Relaxed surfaces of Cs3TiS3 (C2/m)

Miller indices refer to the conventional cell with roughly a = 9.2 Å, b = 13.7 Å, c = 8.2 Å, beta = 104.0°. A slab's termination, or an adsorbate's site, needn't be the most stable one. Unless it was free, the lattice is the bulk crystal's, which may come from another functional.

A (11-1) slab (12 Cs, 12 S and 4 Ti atoms), relaxed in r2SCAN:
28
Lattice="8.2545 0 0 3.7676 9.7802 0 0 0 26.629" pbc="T T F"
Cs 4.908 6.046 8.363
Cs 8.897 7.885 8.448
Cs 2.6 1.712 8.602
S 6.723 3.135 8.645
S 3.705 9.301 9.292
S 1.939 4.84 9.491
Ti 7.045 1.362 10.138
Ti 8.11 4.14 10.259
S 4.992 0.614 10.952
S 7.053 6.053 11.047
S 8.252 2.414 11.877
Cs 10.248 7.356 11.86
Cs 4.501 3.91 12.02
Cs 5.751 9.072 12.231
Cs 6.271 0.709 14.398
Cs 7.521 5.87 14.609
Cs 1.774 2.425 14.769
S 3.77 7.367 14.752
S 4.969 3.727 15.582
S 7.03 9.166 15.677
Ti 3.912 5.64 16.37
Ti 4.977 8.418 16.491
S 10.083 4.94 17.138
S 8.317 0.479 17.337
S 5.299 6.645 17.984
Cs 9.422 8.069 18.027
Cs 3.125 1.895 18.181
Cs 7.114 3.734 18.266

A (10-1) slab (24 Cs, 24 S and 8 Ti atoms), relaxed in r2SCAN:
56
Lattice="10.4808 0 0 0 13.7466 0 0 0 30.4866" pbc="T T F"
Cs 2.97 0 8.272
S 8.345 0 8.544
Cs 8.377 3.628 9.796
Cs 8.377 10.119 9.796
Cs 2.829 4.352 10.058
Cs 2.829 9.394 10.058
Ti 6.711 0 10.195
S 5.373 1.878 10.153
S 5.373 11.868 10.153
Ti 9.773 0 10.37
S 0.68 1.831 10.367
S 0.68 11.915 10.367
S 0.761 6.873 11.447
Cs 5.903 6.873 11.469
Cs 3.063 0 12.071
S 8.14 0 12.091
S 8.275 5.009 13.194
Ti 9.652 6.873 13.187
S 8.275 8.738 13.194
S 3.522 5.007 13.397
Ti 2.144 6.873 13.37
S 3.522 8.74 13.397
Cs 5.972 2.407 13.591
Cs 0.631 3.093 13.642
Cs 0.631 10.654 13.642
Cs 5.972 11.34 13.591
S 0.535 6.873 15.102
Cs 5.946 6.873 15.134
S 3.821 0 15.385
Cs 8.89 0 15.353
Cs 3.724 3.78 16.845
Cs 3.724 9.966 16.845
Cs 8.864 4.466 16.895
Cs 8.864 9.28 16.895
Ti 2.212 0 17.116
S 0.834 1.866 17.09
S 0.834 11.88 17.09
Ti 5.184 0 17.3
S 6.562 1.864 17.293
S 6.562 11.882 17.293
Cs 1.293 6.873 18.416
S 6.697 6.873 18.396
S 3.595 0 19.039
Cs 8.933 0 19.017
S 3.676 5.042 20.119
Ti 5.063 6.873 20.117
S 3.676 8.705 20.119
S 9.464 4.995 20.334
Ti 8.125 6.873 20.291
S 9.464 8.751 20.334
Cs 1.527 2.521 20.428
Cs 1.527 11.225 20.428
Cs 6.459 3.246 20.69
Cs 6.459 10.501 20.69
S 6.491 6.873 21.943
Cs 1.386 6.873 22.215

A (22-1) slab (18 Cs, 18 S and 6 Ti atoms), relaxed in r2SCAN:
42
Lattice="8.2545 0 0 2.4727 16.3723 0 0 0 27.9399" pbc="T T F"
Cs 1.862 10.48 8.282
S 7.249 8.481 8.609
S 5.343 11.834 9.123
Cs 5.555 5.739 9.306
Cs 3.632 14.742 9.685
Ti 5.868 9.699 9.924
Cs 5.169 0.029 10.33
S 8.943 13.099 10.275
S 3.903 8.536 10.397
Ti 6.856 12.288 10.86
Cs 9.049 7.293 11.194
S 8.192 1.09 11.752
Cs 2.49 3.345 12.05
S 6.922 10.214 11.992
S 5.817 13.863 12.203
Cs 3.278 11.403 12.457
S 6.973 4.717 12.614
Ti 7.077 2.443 13.257
Cs 9.015 14.678 13.307
Cs 4.976 7.533 13.537
S 4.994 1.502 13.594
S 1.966 5.82 14.346
Cs 4.456 16.161 14.403
Cs 8.672 9.016 14.633
Ti 8.137 4.879 14.683
S 8.241 2.605 15.326
Cs 6.154 12.291 15.483
S 3.615 9.831 15.737
Cs 4.47 3.977 15.89
S 2.51 13.481 15.948
S 7.022 6.232 16.188
Cs 6.166 0.028 16.746
Ti 2.576 11.406 17.08
S 5.529 15.158 17.543
Cs 1.791 7.293 17.61
S 8.744 10.595 17.665
Ti 3.564 13.995 18.016
Cs 5.801 8.952 18.255
Cs 1.405 1.582 18.634
S 4.089 11.861 18.817
S 10.438 15.213 19.331
Cs 7.571 13.214 19.658
